Relaxed surfaces of MnTi5TaAlO16 (Cmm2)

Miller indices refer to the conventional cell with roughly a = 6.5 Å, b = 6.5 Å, c = 11.8 Å. A slab's termination, or an adsorbate's site, needn't be the most stable one. Unless it was free, the lattice is the bulk crystal's, which may come from another functional.

A (010) slab (6 Al, 6 Mn, 96 O, 6 Ta and 30 Ti atoms), relaxed in r2SCAN+U:
144
Lattice="11.8199 0 0 0 12.8652 0 0 0 23.9985" pbc="T T F"
O 4.374 3.218 6.243
O 4.373 9.651 6.243
O 1.401 3.219 6.315
O 7.414 3.216 6.268
O 10.423 3.217 6.302
O 7.414 9.648 6.268
O 1.4 9.651 6.313
O 10.423 9.65 6.302
O 8.872 1.196 7.348
Ti 2.863 3.216 7.349
Ti 8.934 3.219 7.311
O 8.871 5.24 7.348
Ti 2.861 9.649 7.35
Ti 8.934 9.652 7.311
O 8.871 11.672 7.35
O 0.007 1.237 7.379
O 2.99 1.189 7.388
O 5.861 1.179 7.357
Ta 5.852 3.219 7.402
O 0.006 5.199 7.379
O 2.99 5.245 7.39
O 5.862 5.256 7.356
O 2.99 7.622 7.388
O 5.861 7.612 7.357
O 8.872 7.629 7.35
O 0.006 7.669 7.379
Ta 5.851 9.651 7.4
O 0.005 11.632 7.379
O 2.99 11.677 7.39
O 5.862 11.688 7.356
Mn 11.814 3.218 7.489
Mn 11.815 9.65 7.487
Ti 1.546 0 7.644
Al 4.417 0.001 7.622
Ti 7.39 0.004 7.618
Ti 10.388 0.002 7.64
Ti 1.546 6.432 7.644
Al 4.417 6.434 7.622
Ti 7.39 6.436 7.618
Ti 10.388 6.434 7.641
O 1.448 3.216 8.798
O 4.488 3.217 8.844
O 7.392 3.219 8.817
O 10.367 3.218 8.79
O 1.449 9.649 8.797
O 4.488 9.649 8.843
O 10.366 9.65 8.79
O 7.391 9.65 8.817
O 1.439 0.001 9.5
O 4.423 0.001 9.452
O 7.421 0.003 9.459
O 10.421 0.002 9.495
O 1.439 6.433 9.5
O 4.423 6.433 9.452
O 7.422 6.434 9.459
O 10.421 6.433 9.495
Ti 7.42 3.209 10.747
O 0.02 4.546 10.75
O 3.003 4.506 10.75
Mn 0.026 6.426 10.75
Ti 2.928 6.422 10.749
Ti 8.941 6.43 10.749
O 0.02 8.323 10.75
O 8.895 8.341 10.75
O 3.003 8.361 10.75
Al 4.454 9.648 10.75
Ti 7.413 9.641 10.745
Ti 10.424 9.645 10.749
O 3.004 10.938 10.749
O 5.909 10.926 10.75
O 0.018 10.979 10.749
O 8.893 10.961 10.749
Mn 0.026 12.862 10.75
Ti 2.928 12.855 10.749
Ti 8.941 12.854 10.749
Ta 5.847 -0.001 10.751
O 0.02 1.89 10.751
O 3.003 1.929 10.751
O 5.908 1.94 10.752
O 8.895 1.911 10.75
Ti 1.585 3.206 10.753
Al 4.455 3.215 10.75
Ti 10.419 3.213 10.753
O 5.908 4.493 10.751
O 8.894 4.527 10.75
Ta 5.847 6.428 10.751
O 5.908 8.373 10.751
Ti 1.585 9.638 10.756
O 1.439 0.001 11.998
O 4.422 0 12.047
O 7.422 0.002 12.039
O 10.42 0.001 12.004
O 1.439 6.433 11.998
O 4.422 6.433 12.047
O 7.422 6.434 12.04
O 10.421 6.432 12.004
O 1.45 3.217 12.702
O 4.486 3.22 12.658
O 7.392 3.22 12.687
O 10.368 3.22 12.71
O 1.45 9.65 12.7
O 4.486 9.651 12.657
O 7.39 9.652 12.684
O 10.367 9.651 12.709
Ti 1.547 0.009 13.854
Al 4.417 0.001 13.877
Ti 7.39 0.005 13.881
Ti 1.547 6.441 13.854
Al 4.417 6.434 13.877
Ti 7.391 6.437 13.881
Ti 10.389 6.428 13.858
Ti 10.389 12.861 13.858
Mn 11.815 3.219 14.014
Mn 11.815 9.651 14.013
O 0.005 1.235 14.122
O 2.991 1.192 14.108
O 5.862 1.181 14.141
Ta 5.856 3.22 14.097
O 0.008 5.198 14.119
O 2.99 5.247 14.112
O 5.862 5.257 14.144
O 2.991 7.625 14.107
O 5.862 7.613 14.141
O 0.005 7.668 14.121
Ta 5.857 9.652 14.096
O 0.007 11.631 14.118
O 2.989 11.68 14.11
O 5.862 11.689 14.144
O 8.873 1.196 14.151
Ti 2.867 3.223 14.154
Ti 8.932 3.217 14.189
O 8.872 5.239 14.15
O 8.873 7.628 14.151
Ti 8.934 9.649 14.187
Ti 2.869 9.656 14.153
O 8.872 11.671 14.15
O 1.402 3.217 15.186
O 7.415 3.217 15.236
O 10.424 3.219 15.198
O 1.402 9.649 15.184
O 7.416 9.648 15.234
O 10.424 9.651 15.197
O 4.376 3.218 15.258
O 4.376 9.651 15.256

A (010) slab with H added as an adsorbate (6 Al, 1 H, 6 Mn, 96 O, 6 Ta and 30 Ti atoms, net moment 1 μB), relaxed in r2SCAN+U with the first 48 atoms held:
145
Lattice="11.8199 0 0 0 12.8652 0 0 0 23.9985" pbc="T T F"
O 4.374 3.218 6.243
O 4.373 9.651 6.243
O 1.401 3.219 6.315
O 7.414 3.216 6.268
O 10.423 3.217 6.302
O 7.414 9.648 6.268
O 1.4 9.651 6.313
O 10.423 9.65 6.302
O 8.872 1.196 7.348
Ti 2.863 3.216 7.349
Ti 8.934 3.219 7.311
O 8.871 5.24 7.348
Ti 2.861 9.649 7.35
Ti 8.934 9.652 7.311
O 8.871 11.672 7.35
O 0.007 1.237 7.379
O 2.99 1.189 7.388
O 5.861 1.179 7.357
Ta 5.852 3.219 7.402
O 0.006 5.199 7.379
O 2.99 5.245 7.39
O 5.862 5.256 7.356
O 2.99 7.622 7.388
O 5.861 7.612 7.357
O 8.872 7.629 7.35
O 0.006 7.669 7.379
Ta 5.851 9.651 7.4
O 0.005 11.632 7.379
O 2.99 11.677 7.39
O 5.862 11.688 7.356
Mn 11.814 3.218 7.489
Mn 11.815 9.65 7.487
Ti 1.546 0 7.644
Al 4.417 0.001 7.622
Ti 7.39 0.004 7.618
Ti 10.388 0.002 7.64
Ti 1.546 6.432 7.644
Al 4.417 6.434 7.622
Ti 7.39 6.436 7.618
Ti 10.388 6.434 7.641
O 1.448 3.216 8.798
O 4.488 3.217 8.844
O 7.392 3.219 8.817
O 10.367 3.218 8.79
O 1.449 9.649 8.797
O 4.488 9.649 8.843
O 10.366 9.65 8.79
O 7.391 9.65 8.817
O 1.436 0.009 9.503
O 4.424 0.011 9.455
O 7.42 0.015 9.463
O 10.42 0.016 9.498
O 1.54 6.425 9.466
O 4.441 6.425 9.459
O 7.406 6.424 9.467
O 10.307 6.431 9.453
Ti 1.585 3.183 10.699
Ti 7.429 3.252 10.679
Ti 1.579 9.583 10.748
Ti 7.414 9.674 10.745
Ti 10.429 9.673 10.746
Mn 0.026 0.002 10.755
Ta 5.846 0.014 10.756
Ti 8.942 0.022 10.755
O 0.023 1.901 10.772
O 2.996 1.935 10.766
O 8.882 1.916 10.771
O 5.911 1.951 10.773
Al 4.453 3.211 10.76
Ti 10.424 3.255 10.762
O 0.017 4.53 10.776
O 3.014 4.483 10.767
O 5.911 4.481 10.772
O 8.887 4.503 10.766
Mn 0.024 6.431 10.779
Ti 2.923 6.394 10.755
Ta 5.843 6.447 10.766
Ti 8.943 6.481 10.751
O 0.023 8.338 10.767
O 3.014 8.373 10.758
O 5.912 8.381 10.761
O 8.883 8.358 10.76
Al 4.455 9.648 10.752
O 3.006 10.942 10.751
O 5.903 10.935 10.752
O 0.015 10.989 10.754
O 8.895 10.971 10.752
Ti 2.924 12.812 10.752
O 1.439 0 12.007
O 10.422 0.013 12.011
O 4.421 0.007 12.052
O 7.42 0.003 12.051
O 1.57 6.426 12.097
O 4.443 6.422 12.077
O 7.408 6.425 12.069
O 10.299 6.429 12.093
O 1.451 3.236 12.741
O 4.483 3.212 12.711
O 7.393 3.236 12.726
O 1.462 9.653 12.712
O 4.489 9.656 12.667
O 7.389 9.664 12.693
O 10.364 9.651 12.719
O 10.362 3.227 12.773
Al 4.417 0.024 13.882
Ti 10.395 0.031 13.864
Ti 1.565 6.443 13.897
Al 4.425 6.421 13.903
Ti 7.394 6.44 13.905
Ti 10.373 6.436 13.894
Ti 1.549 12.849 13.861
Ti 7.396 12.84 13.891
Ta 5.97 3.212 14.003
Mn 0 9.645 14.015
O 0.014 1.25 14.138
O 2.993 1.215 14.121
Ti 2.792 3.223 14.086
Mn 11.809 3.236 14.052
O 0.014 7.671 14.133
Ta 5.859 9.648 14.103
O 0.008 11.645 14.125
O 2.996 11.693 14.122
O 5.856 1.204 14.152
O 8.872 1.206 14.17
O 0.007 5.197 14.158
O 3.024 5.223 14.207
O 5.856 5.231 14.214
O 8.854 5.233 14.233
O 3.02 7.62 14.177
O 5.866 7.61 14.173
O 8.845 7.633 14.204
Ti 2.873 9.637 14.161
Ti 8.937 9.651 14.192
O 5.861 11.706 14.15
O 8.879 11.683 14.157
Ti 8.971 3.226 14.265
O 1.426 3.221 15.223
O 1.407 9.659 15.191
O 7.415 9.68 15.242
O 10.427 9.656 15.202
O 7.414 3.197 15.28
O 10.447 3.215 15.275
O 4.384 9.677 15.268
O 4.403 3.175 15.382
H 4.372 3.771 16.137

A (010) slab with H added as an adsorbate (6 Al, 1 H, 6 Mn, 96 O, 6 Ta and 30 Ti atoms, net moment 1 μB), relaxed in r2SCAN+U with the first 48 atoms held:
145
Lattice="11.8199 0 0 0 12.8652 0 0 0 23.9985" pbc="T T F"
O 4.374 3.218 6.243
O 4.373 9.651 6.243
O 1.401 3.219 6.315
O 7.414 3.216 6.268
O 10.423 3.217 6.302
O 7.414 9.648 6.268
O 1.4 9.651 6.313
O 10.423 9.65 6.302
O 8.872 1.196 7.348
Ti 2.863 3.216 7.349
Ti 8.934 3.219 7.311
O 8.871 5.24 7.348
Ti 2.861 9.649 7.35
Ti 8.934 9.652 7.311
O 8.871 11.672 7.35
O 0.007 1.237 7.379
O 2.99 1.189 7.388
O 5.861 1.179 7.357
Ta 5.852 3.219 7.402
O 0.006 5.199 7.379
O 2.99 5.245 7.39
O 5.862 5.256 7.356
O 2.99 7.622 7.388
O 5.861 7.612 7.357
O 8.872 7.629 7.35
O 0.006 7.669 7.379
Ta 5.851 9.651 7.4
O 0.005 11.632 7.379
O 2.99 11.677 7.39
O 5.862 11.688 7.356
Mn 11.814 3.218 7.489
Mn 11.815 9.65 7.487
Ti 1.546 0 7.644
Al 4.417 0.001 7.622
Ti 7.39 0.004 7.618
Ti 10.388 0.002 7.64
Ti 1.546 6.432 7.644
Al 4.417 6.434 7.622
Ti 7.39 6.436 7.618
Ti 10.388 6.434 7.641
O 1.448 3.216 8.798
O 4.488 3.217 8.844
O 7.392 3.219 8.817
O 10.367 3.218 8.79
O 1.449 9.649 8.797
O 4.488 9.649 8.843
O 10.366 9.65 8.79
O 7.391 9.65 8.817
O 10.298 6.437 9.443
O 1.44 0.01 9.503
O 4.428 0.007 9.453
O 7.424 0.011 9.463
O 10.426 0.01 9.498
O 1.518 6.439 9.483
O 4.44 6.441 9.464
O 7.403 6.436 9.47
Ti 2.934 0.024 10.742
Ti 7.426 3.213 10.741
Ti 10.425 3.219 10.748
Ti 1.583 3.26 10.724
O 3.014 4.5 10.744
Ti 8.946 6.428 10.73
Ti 2.931 6.455 10.749
Ti 7.42 9.637 10.74
Ti 10.437 9.631 10.742
Ti 1.589 9.665 10.741
O 8.895 10.969 10.748
Ti 8.946 12.849 10.745
Mn 0.03 0.008 10.751
Ta 5.852 0.001 10.751
O 0.025 1.89 10.77
O 3.004 1.929 10.761
O 5.907 1.944 10.768
O 8.899 1.912 10.769
Al 4.456 3.221 10.753
O 0.032 4.526 10.761
O 5.911 4.49 10.761
O 8.889 4.513 10.76
Mn 0.035 6.432 10.773
Ta 5.849 6.426 10.768
O 0.027 8.34 10.781
O 3.016 8.375 10.766
O 5.91 8.379 10.775
O 8.896 8.357 10.771
Al 4.459 9.657 10.756
O 3.008 10.946 10.751
O 5.912 10.931 10.754
O 0.025 10.984 10.751
O 7.427 0.005 12.048
O 10.427 0.006 12.012
O 1.443 12.858 12.006
O 4.428 0.003 12.051
O 1.612 6.42 12.143
O 4.437 6.411 12.092
O 7.417 6.438 12.063
O 10.337 6.414 12.071
O 1.491 3.25 12.717
O 4.467 3.236 12.678
O 7.387 3.237 12.706
O 10.385 3.254 12.737
O 1.47 9.661 12.715
O 4.496 9.665 12.677
O 7.399 9.678 12.698
O 10.373 9.687 12.726
Ti 1.529 12.807 13.846
Al 4.442 0.001 13.874
Ti 7.403 0.019 13.88
Ti 10.391 0.052 13.856
Ti 10.359 6.39 13.87
Al 4.491 6.502 13.897
Ti 7.412 6.469 13.89
Ti 1.492 6.613 13.9
Mn 0.045 3.257 14.028
Mn 0.009 9.681 14.012
O 0.042 1.248 14.118
O 3.011 1.158 14.128
O 5.874 1.199 14.139
O 8.894 1.224 14.15
Ti 2.91 3.063 14.088
Ta 5.899 3.242 14.116
O 11.809 7.713 14.107
Ta 5.893 9.684 14.106
O 0.018 11.645 14.135
O 3.011 11.68 14.117
Ti 8.975 3.232 14.201
O 0.061 5.245 14.168
O 8.865 5.245 14.208
O 5.883 5.28 14.189
O 3.05 7.631 14.169
O 5.904 7.649 14.174
O 8.884 7.645 14.186
Ti 2.905 9.672 14.158
Ti 8.962 9.672 14.195
O 5.882 11.712 14.157
O 8.89 11.704 14.167
O 3.082 5.275 14.424
O 1.466 3.227 15.179
O 10.459 3.239 15.214
O 1.424 9.65 15.184
O 7.439 9.688 15.25
O 10.445 9.679 15.21
O 4.386 3.214 15.259
O 7.435 3.213 15.255
O 4.404 9.68 15.269
H 3.147 5.069 15.369

A (010) slab with H added as an adsorbate (6 Al, 1 H, 6 Mn, 96 O, 6 Ta and 30 Ti atoms, net moment 1 μB), relaxed in r2SCAN+U with the first 48 atoms held:
145
Lattice="11.8199 0 0 0 12.8652 0 0 0 23.9985" pbc="T T F"
O 4.374 3.218 6.243
O 4.373 9.651 6.243
O 1.401 3.219 6.315
O 7.414 3.216 6.268
O 10.423 3.217 6.302
O 7.414 9.648 6.268
O 1.4 9.651 6.313
O 10.423 9.65 6.302
O 8.872 1.196 7.348
Ti 2.863 3.216 7.349
Ti 8.934 3.219 7.311
O 8.871 5.24 7.348
Ti 2.861 9.649 7.35
Ti 8.934 9.652 7.311
O 8.871 11.672 7.35
O 0.007 1.237 7.379
O 2.99 1.189 7.388
O 5.861 1.179 7.357
Ta 5.852 3.219 7.402
O 0.006 5.199 7.379
O 2.99 5.245 7.39
O 5.862 5.256 7.356
O 2.99 7.622 7.388
O 5.861 7.612 7.357
O 8.872 7.629 7.35
O 0.006 7.669 7.379
Ta 5.851 9.651 7.4
O 0.005 11.632 7.379
O 2.99 11.677 7.39
O 5.862 11.688 7.356
Mn 11.814 3.218 7.489
Mn 11.815 9.65 7.487
Ti 1.546 0 7.644
Al 4.417 0.001 7.622
Ti 7.39 0.004 7.618
Ti 10.388 0.002 7.64
Ti 1.546 6.432 7.644
Al 4.417 6.434 7.622
Ti 7.39 6.436 7.618
Ti 10.388 6.434 7.641
O 1.448 3.216 8.798
O 4.488 3.217 8.844
O 7.392 3.219 8.817
O 10.367 3.218 8.79
O 1.449 9.649 8.797
O 4.488 9.649 8.843
O 10.366 9.65 8.79
O 7.391 9.65 8.817
O 1.438 0.004 9.501
O 4.421 0.005 9.452
O 7.422 0.009 9.458
O 10.42 0.009 9.495
O 1.438 6.431 9.501
O 4.421 6.429 9.451
O 7.422 6.427 9.457
O 10.419 6.426 9.495
Ta 5.845 0.004 10.746
O 3.003 1.931 10.743
O 5.908 1.946 10.748
Al 4.449 3.218 10.705
Ti 7.424 3.223 10.744
Ti 10.418 3.221 10.704
O 3.002 4.502 10.744
O 5.909 4.49 10.75
Ta 5.845 6.436 10.747
O 8.893 8.336 10.745
O 3.006 8.357 10.747
O 5.907 8.373 10.747
O 3.005 10.941 10.748
O 5.908 10.928 10.748
O 8.893 10.964 10.745
Mn 0.025 0.004 10.755
O 0.014 1.898 10.759
O 8.892 1.919 10.757
Ti 1.59 3.214 10.772
O 0.015 4.536 10.76
O 8.893 4.516 10.757
Mn 0.025 6.431 10.754
Ti 2.922 6.436 10.758
Ti 8.944 6.452 10.76
O 0.019 8.319 10.752
Ti 1.585 9.646 10.758
Al 4.455 9.65 10.752
Ti 7.409 9.655 10.755
Ti 10.426 9.654 10.753
O 0.02 10.981 10.752
Ti 2.921 12.858 10.76
Ti 8.945 12.859 10.76
O 1.434 0.022 12.003
O 4.422 0.003 12.047
O 7.423 0.002 12.032
O 10.423 0.016 12.008
O 1.434 6.412 12.002
O 4.422 6.432 12.047
O 7.423 6.435 12.032
O 10.424 6.418 12.007
O 4.474 3.215 12.614
O 1.475 3.217 12.732
O 7.374 3.217 12.727
O 10.363 3.216 12.734
O 1.464 9.648 12.685
O 4.49 9.649 12.657
O 7.392 9.649 12.682
O 10.341 9.649 12.691
Ti 7.398 0.013 13.877
Ti 1.538 6.445 13.872
Al 4.412 6.443 13.882
Ti 7.399 6.419 13.877
Ti 10.408 6.488 13.876
Ti 10.407 12.809 13.877
Ti 1.536 12.853 13.874
Al 4.411 12.853 13.882
Mn 0.012 3.217 14.031
Ta 5.772 3.215 13.971
O 0.008 7.746 14.035
Mn 11.809 9.649 13.979
O 0.005 11.551 14.033
O 2.988 1.181 14.114
O 5.857 1.191 14.129
O 8.867 1.198 14.143
Ti 9.054 3.215 14.124
O 5.858 5.241 14.126
O 8.869 5.235 14.137
O 2.988 5.251 14.112
O 2.998 7.635 14.128
O 5.865 7.605 14.146
Ta 5.846 9.647 14.106
O 2.997 11.662 14.129
O 5.864 11.692 14.146
Ti 2.813 3.216 14.224
O 8.847 7.635 14.18
Ti 2.86 9.649 14.165
Ti 8.918 9.648 14.197
O 8.845 11.664 14.18
O 0.006 1.061 14.288
O 0.008 5.371 14.284
O 7.402 9.65 15.244
O 10.419 9.649 15.182
O 1.39 9.651 15.175
O 1.434 3.216 15.278
O 4.407 3.217 15.254
O 7.39 3.221 15.317
O 10.356 3.218 15.264
O 4.379 9.648 15.27
H 7.372 3.201 16.275

A (010) slab with H added as an adsorbate (6 Al, 1 H, 6 Mn, 96 O, 6 Ta and 30 Ti atoms, net moment 1 μB), relaxed in r2SCAN+U with the first 48 atoms held:
145
Lattice="11.8199 0 0 0 12.8652 0 0 0 23.9985" pbc="T T F"
O 4.374 3.218 6.243
O 4.373 9.651 6.243
O 1.401 3.219 6.315
O 7.414 3.216 6.268
O 10.423 3.217 6.302
O 7.414 9.648 6.268
O 1.4 9.651 6.313
O 10.423 9.65 6.302
O 8.872 1.196 7.348
Ti 2.863 3.216 7.349
Ti 8.934 3.219 7.311
O 8.871 5.24 7.348
Ti 2.861 9.649 7.35
Ti 8.934 9.652 7.311
O 8.871 11.672 7.35
O 0.007 1.237 7.379
O 2.99 1.189 7.388
O 5.861 1.179 7.357
Ta 5.852 3.219 7.402
O 0.006 5.199 7.379
O 2.99 5.245 7.39
O 5.862 5.256 7.356
O 2.99 7.622 7.388
O 5.861 7.612 7.357
O 8.872 7.629 7.35
O 0.006 7.669 7.379
Ta 5.851 9.651 7.4
O 0.005 11.632 7.379
O 2.99 11.677 7.39
O 5.862 11.688 7.356
Mn 11.814 3.218 7.489
Mn 11.815 9.65 7.487
Ti 1.546 0 7.644
Al 4.417 0.001 7.622
Ti 7.39 0.004 7.618
Ti 10.388 0.002 7.64
Ti 1.546 6.432 7.644
Al 4.417 6.434 7.622
Ti 7.39 6.436 7.618
Ti 10.388 6.434 7.641
O 1.448 3.216 8.798
O 4.488 3.217 8.844
O 7.392 3.219 8.817
O 10.367 3.218 8.79
O 1.449 9.649 8.797
O 4.488 9.649 8.843
O 10.366 9.65 8.79
O 7.391 9.65 8.817
O 1.538 0.006 9.464
O 4.437 0.01 9.458
O 7.408 0.013 9.466
O 10.311 0.015 9.453
O 1.434 6.428 9.502
O 4.423 6.426 9.453
O 7.418 6.424 9.461
O 10.42 6.425 9.497
Al 4.446 3.221 10.713
Ti 7.429 3.217 10.725
Ti 10.422 3.213 10.691
Ti 7.413 9.661 10.744
Ti 10.434 9.663 10.748
Ti 8.945 12.854 10.75
Mn 0.022 0.004 10.78
Ta 5.841 0.006 10.761
O 0.013 1.914 10.778
O 3.005 1.95 10.759
O 8.885 1.937 10.773
O 5.913 1.958 10.773
Ti 1.584 3.198 10.754
O 0.01 4.541 10.772
O 2.994 4.504 10.757
O 5.906 4.489 10.771
O 8.893 4.521 10.768
Mn 0.023 6.433 10.755
Ti 2.921 6.44 10.752
Ta 5.843 6.435 10.752
Ti 8.941 6.455 10.752
O 0.018 8.316 10.756
O 8.891 8.333 10.751
O 3.003 8.355 10.753
O 5.906 8.369 10.755
Al 4.456 9.647 10.752
Ti 1.582 9.662 10.751
O 3.016 10.926 10.757
O 5.91 10.924 10.758
O 8.887 10.948 10.755
O 0.02 10.965 10.764
Ti 2.918 12.852 10.755
O 1.437 6.429 12.005
O 7.422 6.432 12.043
O 10.418 6.431 12.012
O 1.565 0.008 12.092
O 4.441 0.011 12.076
O 7.411 0.005 12.059
O 10.294 0.01 12.098
O 4.42 6.425 12.052
O 4.463 3.211 12.644
O 4.492 9.648 12.666
O 7.392 9.646 12.695
O 1.458 9.653 12.709
O 10.359 9.651 12.718
O 1.461 3.209 12.769
O 7.397 3.229 12.768
O 10.37 3.207 12.765
Al 4.421 0.004 13.906
Ti 10.374 -0.001 13.899
Ti 1.551 6.438 13.859
Al 4.415 6.428 13.881
Ti 7.393 6.429 13.879
Ti 10.393 6.434 13.864
Ti 1.566 12.859 13.893
Ti 7.39 12.859 13.891
Ta 5.786 3.217 13.982
Mn 11.815 9.66 14.015
Mn 0.017 3.207 14.055
Ti 9.042 3.21 14.124
O 0.008 5.189 14.139
O 2.99 5.235 14.132
O 5.863 5.238 14.126
O 2.991 7.616 14.11
O 0.008 7.66 14.124
Ta 5.859 9.646 14.103
O 0.005 11.63 14.132
O 0.009 1.24 14.162
O 3.014 1.202 14.192
O 5.867 1.199 14.171
O 8.844 1.217 14.232
Ti 2.831 3.205 14.232
O 8.873 5.219 14.165
O 5.867 7.597 14.15
O 8.875 7.614 14.159
Ti 2.87 9.661 14.161
Ti 8.933 9.651 14.195
O 3.018 11.674 14.17
O 5.867 11.691 14.179
O 8.849 11.675 14.217
O 10.417 3.22 15.249
O 1.402 9.644 15.19
O 7.415 9.621 15.245
O 10.425 9.643 15.203
O 1.388 3.222 15.273
O 4.406 3.239 15.268
O 4.383 9.624 15.267
O 7.397 3.26 15.356
H 7.362 2.959 16.265

A (010) slab with H added as an adsorbate (6 Al, 1 H, 6 Mn, 96 O, 6 Ta and 30 Ti atoms, net moment 1 μB), relaxed in r2SCAN+U with the first 48 atoms held:
145
Lattice="11.8199 0 0 0 12.8652 0 0 0 23.9985" pbc="T T F"
O 4.374 3.218 6.243
O 4.373 9.651 6.243
O 1.401 3.219 6.315
O 7.414 3.216 6.268
O 10.423 3.217 6.302
O 7.414 9.648 6.268
O 1.4 9.651 6.313
O 10.423 9.65 6.302
O 8.872 1.196 7.348
Ti 2.863 3.216 7.349
Ti 8.934 3.219 7.311
O 8.871 5.24 7.348
Ti 2.861 9.649 7.35
Ti 8.934 9.652 7.311
O 8.871 11.672 7.35
O 0.007 1.237 7.379
O 2.99 1.189 7.388
O 5.861 1.179 7.357
Ta 5.852 3.219 7.402
O 0.006 5.199 7.379
O 2.99 5.245 7.39
O 5.862 5.256 7.356
O 2.99 7.622 7.388
O 5.861 7.612 7.357
O 8.872 7.629 7.35
O 0.006 7.669 7.379
Ta 5.851 9.651 7.4
O 0.005 11.632 7.379
O 2.99 11.677 7.39
O 5.862 11.688 7.356
Mn 11.814 3.218 7.489
Mn 11.815 9.65 7.487
Ti 1.546 0 7.644
Al 4.417 0.001 7.622
Ti 7.39 0.004 7.618
Ti 10.388 0.002 7.64
Ti 1.546 6.432 7.644
Al 4.417 6.434 7.622
Ti 7.39 6.436 7.618
Ti 10.388 6.434 7.641
O 1.448 3.216 8.798
O 4.488 3.217 8.844
O 7.392 3.219 8.817
O 10.367 3.218 8.79
O 1.449 9.649 8.797
O 4.488 9.649 8.843
O 10.366 9.65 8.79
O 7.391 9.65 8.817
O 1.544 0.008 9.459
O 4.441 0.008 9.458
O 7.406 0.015 9.468
O 10.315 0.015 9.457
O 1.434 6.425 9.501
O 4.425 6.424 9.454
O 7.419 6.421 9.462
O 10.418 6.427 9.497
Ti 1.571 3.16 10.736
Al 4.448 3.215 10.73
Ti 7.419 3.233 10.733
Ti 10.409 3.234 10.705
Ti 2.924 6.399 10.748
Ti 1.583 9.619 10.748
Ti 7.409 9.681 10.744
Ti 10.434 9.687 10.745
Ti 2.923 12.817 10.743
Mn 0.02 0.003 10.774
Ta 5.843 0.014 10.768
Ti 8.942 0.014 10.751
O 0.013 1.914 10.774
O 3.003 1.95 10.763
O 8.882 1.938 10.773
O 5.904 1.959 10.777
O 0.006 4.545 10.766
O 2.998 4.503 10.762
O 5.897 4.489 10.776
O 8.893 4.518 10.773
Mn 0.022 6.431 10.752
Ta 5.844 6.442 10.755
Ti 8.939 6.478 10.75
O 0.02 8.32 10.754
O 8.888 8.335 10.752
O 3.001 8.354 10.751
O 5.908 8.371 10.754
Al 4.453 9.641 10.753
O 3.015 10.922 10.755
O 5.907 10.926 10.759
O 0.017 10.968 10.764
O 8.89 10.952 10.756
O 1.437 6.432 12
O 7.423 6.428 12.045
O 10.418 6.436 12.008
O 1.554 0.001 12.076
O 4.437 0.007 12.075
O 7.41 0.005 12.065
O 10.289 0.016 12.102
O 4.421 6.431 12.051
O 4.441 3.208 12.689
O 7.377 3.219 12.744
O 4.489 9.644 12.667
O 7.393 9.649 12.692
O 10.364 9.649 12.72
O 1.46 9.652 12.713
O 1.451 3.217 12.75
O 10.371 3.204 12.775
Al 4.425 0.006 13.903
Ti 10.367 0.009 13.897
Ti 1.552 6.418 13.851
Al 4.42 6.426 13.879
Ti 7.397 6.44 13.882
Ti 10.395 6.441 13.858
Ti 1.563 12.839 13.873
Ti 7.392 12.853 13.899
Ti 3.05 3.192 13.978
Mn 11.805 3.204 14.001
Mn -0.001 9.656 14.016
O 0.006 5.186 14.114
O 2.997 5.222 14.089
O 2.99 7.606 14.128
O 5.868 7.6 14.143
O 0.014 7.658 14.128
Ta 5.86 9.648 14.103
O 0.007 11.636 14.134
O 0.026 1.249 14.165
O 3.011 1.208 14.17
O 5.868 1.193 14.184
O 8.849 1.211 14.235
Ta 5.972 3.215 14.174
Ti 8.988 3.216 14.227
O 5.867 5.244 14.15
O 8.88 5.229 14.179
O 8.878 7.622 14.151
Ti 2.872 9.648 14.163
Ti 8.938 9.654 14.192
O 3.019 11.678 14.173
O 5.867 11.689 14.174
O 8.857 11.673 14.212
O 4.386 3.236 15.242
O 1.405 9.648 15.194
O 7.418 9.625 15.241
O 10.427 9.642 15.204
O 7.442 3.241 15.329
O 10.46 3.214 15.252
O 1.425 3.278 15.261
O 4.385 9.624 15.267
H 1.272 2.787 16.072
